Relaxed point defects in Mg2SiO4 (Imma)

Each is one defect in a periodic cell, named by the atoms that it adds and removes. Nearby atoms may have rearranged, and its site needn't be the most stable one. Unless it was free, the lattice is the bulk crystal's, which may come from another functional.

Sb in place of one Si atom (Mg32O64SbSi15, charge -1), loosely relaxed in r2SCAN:
112
Lattice="-5.7005 0 -8.248 -5.7005 0 8.248 0 11.4393 0" pbc="T T T"
Mg -5.698 5.73 -8.207
Mg -5.689 2.894 -8.058
O -5.703 8.497 -6.489
O -5.66 11.116 -6.336
O -5.405 3.39 -6.195
O -5.712 5.837 -6.105
Sb -5.898 1.405 -5.33
Si -5.645 4.533 -5.115
O -7.027 4.328 -4.218
Mg -2.882 0.004 -4.142
O -4.278 1.417 -4.14
O -4.335 4.418 -4.117
Mg -8.533 5.713 -4.135
Mg -2.846 5.74 -4.11
O -7.078 10.023 -4.058
O -4.341 10.021 -4.056
O -7.071 7.134 -4.047
O -4.331 7.152 -4.041
O -7.315 1.361 -3.904
Mg -8.549 8.566 -3.886
Mg -2.861 8.585 -3.885
Si -5.71 10.075 -3.16
Si -5.702 7.107 -3.149
O -8.591 2.918 -2.265
O -2.855 2.878 -2.316
O -5.709 8.588 -2.317
Mg -4.296 1.466 -2.087
Mg -1.446 1.463 -2.074
Mg -7.125 4.263 -2.07
Mg -4.283 4.268 -2.059
Mg -1.437 4.271 -2.059
O -5.708 5.847 -2.091
O -5.704 11.317 -2.087
Mg -7.175 1.467 -1.982
O -8.536 5.836 -2.049
O -2.857 5.831 -2.023
O -8.59 11.31 -1.981
O -2.865 11.323 -2.025
O -5.71 2.866 -1.773
O -8.521 8.56 -1.814
O -2.886 8.566 -1.812
Si -8.541 7.077 -0.981
Si -2.864 7.086 -0.971
Si -8.547 10.036 -0.967
Si -2.872 10.057 -0.985
Mg -5.706 8.573 -0.237
O -9.901 7.119 -0.085
O -7.187 7.115 -0.057
O -4.223 7.119 -0.057
O -1.504 7.12 -0.076
O -9.909 9.96 -0.095
O -7.185 10.017 -0.055
O -4.223 10.024 -0.058
O -1.509 9.986 -0.107
O -1.486 1.391 0.036
O -1.502 4.345 0.039
O -9.874 4.373 -0.016
Mg -5.705 5.713 -0.002
Mg -5.695 11.431 -0.005
O -9.922 1.394 0.066
O -7.182 1.386 0.071
O -4.209 1.397 0.069
O -7.175 4.32 0.068
O -4.218 4.319 0.069
Mg -5.698 2.859 0.241
Si -8.56 4.343 0.95
Si -8.555 1.357 0.968
Si -2.835 1.363 0.968
Si -2.847 4.35 0.965
O -8.513 2.851 1.774
O -2.85 2.863 1.795
O -5.702 8.571 1.796
O -8.547 0.086 2.007
O -2.85 0.097 2.023
O -8.56 5.598 2.02
O -2.855 5.612 2.02
Mg -9.955 9.874 2.012
Mg -1.428 9.893 2.021
O -5.706 0.103 2.107
O -5.704 5.61 2.106
Mg -9.966 7.18 2.054
Mg -7.124 7.161 2.058
Mg -4.284 7.167 2.063
Mg -1.44 7.188 2.055
Mg -7.124 9.975 2.064
Mg -4.277 9.976 2.058
O -5.702 2.859 2.33
O -8.53 8.552 2.332
O -2.87 8.561 2.331
Si -5.727 1.368 3.161
Si -5.707 4.346 3.159
Mg -2.883 2.849 3.943
Mg -8.597 2.882 3.887
O -7.091 1.407 4.054
O -4.387 1.396 4.086
O -7.068 4.322 4.063
O -4.34 4.321 4.061
O -7.063 7.126 4.179
O -4.339 7.115 4.181
O -7.079 10.034 4.18
O -4.359 10.01 4.18
Mg -2.912 11.402 4.174
Si -5.702 7.088 5.085
Si -5.719 10.064 5.088
O -5.712 8.575 5.912
O -5.709 5.836 6.142
O -5.715 11.327 6.134
Mg -4.287 1.477 6.191
Mg -4.288 4.297 6.186
O -5.715 2.87 6.437
Mg -5.707 8.55 8.005
Mg -5.698 11.372 8.215

Sb in place of one Si atom (Mg64O128SbSi31, charge +1), loosely relaxed in r2SCAN:
224
Lattice="11.401 0 -8.248 -11.401 0 -8.248 0 11.4393 -8.248" pbc="T T T"
O 0 11.326 -22.794
O -1.365 7.129 -20.559
O 1.365 7.129 -20.559
O -4.35 10.018 -20.557
O 4.35 10.018 -20.557
O -1.353 10.077 -20.579
O 1.354 10.077 -20.579
Mg -2.925 11.411 -20.587
Mg 2.925 11.411 -20.587
Mg -2.856 8.568 -20.381
Mg 2.856 8.568 -20.381
Si 0 7.088 -19.657
Si 0 10.068 -19.65
O 0 8.587 -18.834
O 0 5.832 -18.599
O -5.705 11.328 -18.595
O 5.706 11.328 -18.595
O 0 11.356 -18.623
O -2.849 5.83 -18.514
O 2.849 5.83 -18.514
O -2.865 11.331 -18.501
O 2.865 11.331 -18.502
O 0 2.862 -18.313
O -2.85 8.582 -18.29
O 2.85 8.582 -18.29
Si -2.851 7.09 -17.459
Si 2.851 7.09 -17.459
Si -8.544 10.061 -17.471
Si -2.857 10.067 -17.452
Si 2.857 10.066 -17.452
Si 8.544 10.061 -17.471
Mg -5.701 8.575 -16.726
Mg 0 8.586 -16.73
Mg 5.701 8.575 -16.726
O -4.212 7.122 -16.55
O -1.485 7.133 -16.559
O 1.486 7.133 -16.558
O 4.212 7.122 -16.55
O -1.484 10.043 -16.561
O 1.484 10.043 -16.561
Mg -5.693 5.719 -16.49
Mg 0 5.739 -16.5
Mg 5.693 5.719 -16.49
O -7.192 10.036 -16.547
O -4.219 10.031 -16.547
O 4.219 10.031 -16.547
O 7.192 10.036 -16.548
Mg -5.702 11.435 -16.492
Mg 5.702 11.435 -16.492
O -1.465 1.4 -16.412
O 1.465 1.399 -16.412
O -4.209 4.312 -16.425
O -1.482 4.326 -16.44
O 1.482 4.326 -16.44
O 4.209 4.312 -16.426
Mg 0 2.883 -16.329
Si -2.842 4.353 -15.527
Si 2.842 4.353 -15.527
O -2.837 2.857 -14.692
O 2.837 2.857 -14.692
O -5.698 8.575 -14.699
O 0 8.597 -14.705
O 5.698 8.575 -14.699
O -2.816 0.117 -14.457
O 2.817 0.117 -14.457
O -2.842 5.61 -14.469
O 2.842 5.61 -14.469
Mg -9.945 9.895 -14.482
Mg 9.945 9.895 -14.482
O -5.701 5.614 -14.39
O 5.702 5.614 -14.39
O 0 5.679 -14.389
Mg -7.119 7.169 -14.43
Mg -4.272 7.18 -14.43
Mg -1.429 7.202 -14.438
Mg 1.429 7.202 -14.438
Mg 4.272 7.18 -14.43
Mg 7.119 7.169 -14.43
Mg -7.117 9.967 -14.431
Mg -4.276 9.977 -14.428
Mg -1.427 9.986 -14.432
Mg 1.427 9.986 -14.432
Mg 4.276 9.977 -14.428
Mg 7.117 9.967 -14.431
O 0 3.006 -14.268
O -5.699 2.862 -14.157
O 5.699 2.862 -14.158
O -8.541 8.558 -14.16
O -2.851 8.584 -14.164
O 2.851 8.584 -14.164
O 8.541 8.558 -14.16
Sb 0 1.318 -13.353
Si -5.717 1.37 -13.334
Si 5.717 1.37 -13.334
Si -5.714 4.356 -13.334
Si 0 4.447 -13.324
Si 5.714 4.356 -13.334
Mg -2.947 2.899 -12.588
Mg 2.947 2.899 -12.588
O -4.364 1.404 -12.416
O 4.364 1.404 -12.416
O -7.074 4.317 -12.428
O -4.354 4.336 -12.421
O -1.363 4.317 -12.435
O 1.363 4.317 -12.435
O 4.354 4.336 -12.421
O 7.074 4.317 -12.428
Mg -8.549 5.72 -12.368
Mg -2.856 5.734 -12.365
Mg 2.856 5.734 -12.365
Mg 8.55 5.72 -12.368
Mg -2.847 11.438 -12.371
Mg 2.847 11.438 -12.371
O -1.541 1.441 -12.315
O 1.541 1.441 -12.315
O -7.063 7.119 -12.306
O -4.338 7.127 -12.308
O -1.363 7.123 -12.31
O 1.363 7.123 -12.31
O 4.338 7.127 -12.308
O 7.064 7.119 -12.306
O -4.33 10.036 -12.307
O -1.366 10.034 -12.315
O 1.366 10.034 -12.315
O 4.33 10.036 -12.307
Mg -2.851 8.58 -12.137
Mg 2.851 8.58 -12.136
Si -5.7 7.089 -11.401
Si 0 7.094 -11.403
Si 5.7 7.089 -11.401
Si -5.689 10.064 -11.398
Si 0 10.067 -11.418
Si 5.689 10.064 -11.398
O -8.554 2.861 -10.573
O -2.873 2.879 -10.555
O 2.873 2.879 -10.555
O 8.554 2.861 -10.573
O -5.697 8.577 -10.569
O 0 8.583 -10.579
O 5.698 8.577 -10.569
O 0 5.826 -10.355
O 0 11.338 -10.373
Mg -9.973 1.466 -10.326
Mg -7.13 1.461 -10.309
Mg -4.292 1.467 -10.295
Mg 4.293 1.467 -10.295
Mg 7.13 1.461 -10.309
Mg 9.973 1.466 -10.326
Mg -9.973 4.269 -10.318
Mg -7.13 4.261 -10.303
Mg -4.289 4.274 -10.291
Mg -1.429 4.264 -10.304
Mg 1.429 4.264 -10.304
Mg 4.289 4.274 -10.291
Mg 7.13 4.261 -10.303
Mg 9.973 4.268 -10.318
O -5.705 5.829 -10.345
O -2.855 5.825 -10.269
O 2.855 5.825 -10.269
O 5.705 5.829 -10.345
O -2.846 11.333 -10.264
O 2.847 11.333 -10.264
Mg -1.467 1.47 -10.224
Mg 1.467 1.47 -10.224
O 0 2.849 -10.044
O -5.709 2.861 -10.032
O 5.709 2.861 -10.032
O -2.861 8.572 -10.048
O 2.861 8.572 -10.048
Si -2.858 7.084 -9.214
Si 2.858 7.084 -9.214
Mg 0 8.55 -8.494
O -4.218 7.118 -8.304
O -1.491 7.111 -8.313
O 1.492 7.111 -8.313
O 4.218 7.118 -8.305
O -1.488 10.012 -8.33
O 1.488 10.012 -8.33
Mg 0 11.397 -8.341
Mg 0 0 -8.232
O -7.193 1.398 -8.181
O -4.218 1.402 -8.179
O -1.487 1.403 -8.167
O 1.487 1.403 -8.167
O 4.219 1.402 -8.179
O 7.193 1.398 -8.181
O -4.22 4.316 -8.179
O -1.488 4.31 -8.186
O 1.488 4.31 -8.186
O 4.22 4.316 -8.179
Mg 0 5.712 -8.248
Mg -5.706 2.861 -8.004
Mg 0 2.865 -7.998
Mg 5.706 2.861 -8.004
Si -8.553 1.369 -7.28
Si -2.858 1.368 -7.269
Si 2.858 1.368 -7.269
Si 8.553 1.369 -7.28
Si -2.853 4.347 -7.28
Si 2.853 4.347 -7.28
O 0 8.527 -6.465
O -2.855 2.859 -6.448
O 2.855 2.859 -6.448
O -2.855 0.104 -6.222
O 2.855 0.104 -6.222
O -2.852 5.605 -6.224
O 2.852 5.605 -6.224
Mg -1.429 7.142 -6.188
Mg 1.429 7.142 -6.188
O -5.707 0.107 -6.138
O 0 0.108 -6.14
O 5.707 0.107 -6.138
O 0 5.597 -6.146
O 0 2.858 -5.914
Si 0 1.368 -5.087
Si 0 4.344 -5.084
Mg -2.845 2.862 -4.357
Mg 2.845 2.862 -4.357
O -4.321 1.404 -4.183
O -1.365 1.403 -4.185
O 1.366 1.403 -4.185
O 4.322 1.404 -4.183
O -1.365 4.32 -4.181
O 1.365 4.32 -4.181

Sb in place of one Si atom (Mg64O128SbSi31, atomic moments summing to 0.8 μB), loosely relaxed in r2SCAN:
224
Lattice="11.401 0 -8.248 -11.401 0 -8.248 0 11.4393 -8.248" pbc="T T T"
O 0.002 11.151 -22.858
O -1.366 7.118 -20.558
O 1.366 7.117 -20.558
O -4.344 10.024 -20.56
O -1.362 10.047 -20.567
O 1.363 10.046 -20.566
O 4.343 10.024 -20.56
Mg -2.897 11.422 -20.597
Mg 2.895 11.423 -20.599
Mg -2.849 8.572 -20.383
Mg 2.849 8.572 -20.383
Si 0 7.088 -19.656
Si 0 10.067 -19.654
O 0 8.579 -18.83
O 0 5.833 -18.599
O -5.703 11.331 -18.598
O 0 11.335 -18.606
O 5.703 11.331 -18.598
O -2.852 5.837 -18.515
O 2.852 5.837 -18.516
O -2.874 11.333 -18.496
O 2.873 11.333 -18.497
O 0 2.868 -18.314
O -2.857 8.585 -18.29
O 2.857 8.585 -18.29
Si -2.849 7.096 -17.459
Si 2.849 7.096 -17.459
Si -8.535 10.055 -17.482
Si -2.86 10.071 -17.453
Si 2.86 10.071 -17.453
Si 8.536 10.056 -17.481
Mg -5.697 8.577 -16.727
Mg 0 8.597 -16.734
Mg 5.697 8.577 -16.727
O -4.211 7.124 -16.551
O -1.485 7.144 -16.558
O 1.485 7.144 -16.558
O 4.211 7.124 -16.551
O -7.183 10.031 -16.558
O -1.492 10.045 -16.556
O 1.492 10.045 -16.556
O 7.183 10.031 -16.558
O -1.493 4.345 -16.456
O 1.493 4.345 -16.456
Mg -5.691 5.72 -16.489
Mg 0 5.746 -16.484
Mg 5.691 5.72 -16.489
O -4.221 10.032 -16.544
O 4.22 10.032 -16.545
Mg -5.702 11.437 -16.494
Mg 5.702 11.437 -16.494
O -1.471 1.399 -16.425
O 1.472 1.398 -16.425
O -4.211 4.317 -16.428
O 4.211 4.317 -16.428
Mg 0 2.896 -16.319
Si -2.842 4.355 -15.529
Si 2.842 4.355 -15.529
O -2.842 2.858 -14.699
O 2.842 2.858 -14.7
O -5.699 8.576 -14.697
O 0 8.624 -14.708
O 5.699 8.576 -14.697
O -2.832 0.105 -14.471
O 2.834 0.104 -14.472
O -2.842 5.617 -14.474
O 2.842 5.617 -14.474
Mg -9.954 9.861 -14.491
Mg 9.955 9.861 -14.491
O -5.697 5.614 -14.388
O 5.697 5.614 -14.388
O 0 5.775 -14.375
Mg -7.115 7.165 -14.431
Mg -4.27 7.182 -14.432
Mg -1.426 7.227 -14.437
Mg 1.426 7.227 -14.437
Mg 4.271 7.182 -14.432
Mg 7.116 7.166 -14.431
Mg -7.124 9.971 -14.434
Mg -4.281 9.983 -14.43
Mg -1.427 9.999 -14.436
Mg 1.426 9.999 -14.436
Mg 4.281 9.983 -14.43
Mg 7.124 9.971 -14.434
O 0.003 3.188 -14.332
O -5.703 2.863 -14.161
O 5.702 2.863 -14.161
O -8.536 8.542 -14.165
O 8.537 8.543 -14.165
O -2.854 8.594 -14.163
O 2.854 8.594 -14.163
Sb -0.003 1.333 -13.468
Si -5.714 1.372 -13.333
Si 5.713 1.372 -13.333
Si -5.707 4.354 -13.334
Si 5.706 4.354 -13.334
Si 0.001 4.506 -13.338
Mg -2.903 2.889 -12.576
Mg 2.901 2.889 -12.578
O -4.365 1.406 -12.414
O 4.365 1.406 -12.415
O -7.068 4.317 -12.428
O -4.347 4.331 -12.424
O 4.346 4.33 -12.425
O 7.068 4.317 -12.428
O -1.359 4.362 -12.423
O 1.359 4.363 -12.422
Mg -8.547 5.719 -12.366
Mg -2.854 5.738 -12.367
Mg 2.854 5.739 -12.367
Mg 8.547 5.719 -12.366
O -1.542 1.435 -12.286
O 1.538 1.434 -12.292
O -7.063 7.12 -12.308
O -4.341 7.13 -12.312
O -1.367 7.144 -12.302
O 1.367 7.144 -12.302
O 4.341 7.13 -12.312
O 7.063 7.12 -12.308
O -4.336 10.039 -12.31
O -1.366 10.042 -12.315
O 1.366 10.042 -12.315
O 4.335 10.039 -12.31
Mg -2.854 8.585 -12.137
Mg 2.854 8.585 -12.137
Si -5.702 7.091 -11.402
Si 0 7.107 -11.401
Si 5.702 7.09 -11.402
Si -5.697 10.069 -11.402
Si 0 10.074 -11.416
Si 5.696 10.069 -11.402
O -8.555 2.862 -10.574
O 8.555 2.862 -10.574
O -5.703 8.58 -10.573
O 0 8.594 -10.578
O 5.703 8.58 -10.573
O -2.876 2.895 -10.535
O 2.875 2.893 -10.537
O 0 11.342 -10.369
Mg -9.974 1.466 -10.314
Mg -7.127 1.462 -10.31
Mg -4.286 1.474 -10.299
Mg -1.454 1.474 -10.256
Mg 1.453 1.474 -10.258
Mg 4.285 1.473 -10.299
Mg 7.127 1.462 -10.31
Mg 9.974 1.466 -10.314
Mg -9.974 4.274 -10.312
Mg -7.134 4.263 -10.303
Mg -4.287 4.274 -10.295
Mg -1.43 4.272 -10.309
Mg 1.429 4.271 -10.309
Mg 4.286 4.273 -10.296
Mg 7.134 4.263 -10.303
Mg 9.974 4.274 -10.312
O -5.706 5.831 -10.346
O -2.864 5.827 -10.274
O 0 5.844 -10.349
O 2.864 5.826 -10.274
O 5.706 5.831 -10.346
O -2.853 11.331 -10.272
O 2.853 11.331 -10.272
O -2.882 8.566 -10.059
O 2.882 8.566 -10.059
O -5.713 2.867 -10.034
O 0 2.866 -10.03
O 5.712 2.866 -10.034
Si -2.866 7.082 -9.22
Si 2.866 7.082 -9.22
Mg 0 8.538 -8.496
O -1.498 9.985 -8.355
O 1.498 9.985 -8.356
Mg 0 5.713 -8.25
O -4.224 7.12 -8.305
O -1.502 7.103 -8.32
O 1.503 7.102 -8.32
O 4.224 7.12 -8.306
Mg 0.001 11.377 -8.32
Mg 0 0.001 -8.247
O -7.19 1.399 -8.187
O -4.22 1.404 -8.178
O -1.488 1.405 -8.171
O 1.488 1.405 -8.172
O 4.22 1.404 -8.178
O 7.191 1.399 -8.186
O -4.226 4.319 -8.178
O -1.492 4.314 -8.183
O 1.491 4.314 -8.183
O 4.225 4.319 -8.178
Mg -5.708 2.862 -8.006
Mg 0 2.866 -8.002
Mg 5.708 2.862 -8.006
Si -8.553 1.365 -7.283
Si -2.857 1.37 -7.274
Si 2.857 1.37 -7.274
Si 8.553 1.365 -7.283
Si -2.858 4.345 -7.282
Si 2.857 4.345 -7.282
O 0 8.456 -6.478
O -2.854 2.859 -6.448
O 2.854 2.859 -6.448
O -2.855 0.109 -6.222
O 2.854 0.109 -6.222
O -2.858 5.599 -6.22
O 2.858 5.598 -6.22
Mg -1.432 7.12 -6.189
Mg 1.433 7.119 -6.189
O -5.703 0.11 -6.139
O 0 0.115 -6.143
O 5.703 0.11 -6.139
O 0 5.581 -6.149
O 0 2.854 -5.911
Si 0 1.368 -5.084
Si 0 4.339 -5.083
Mg -2.848 2.863 -4.356
Mg 2.847 2.863 -4.356
O -4.321 1.407 -4.186
O -1.365 1.405 -4.182
O 1.365 1.405 -4.182
O 4.321 1.407 -4.186
O -1.365 4.315 -4.179
O 1.364 4.315 -4.179
Mg -2.85 0.003 -4.123
Mg 2.849 0.003 -4.123
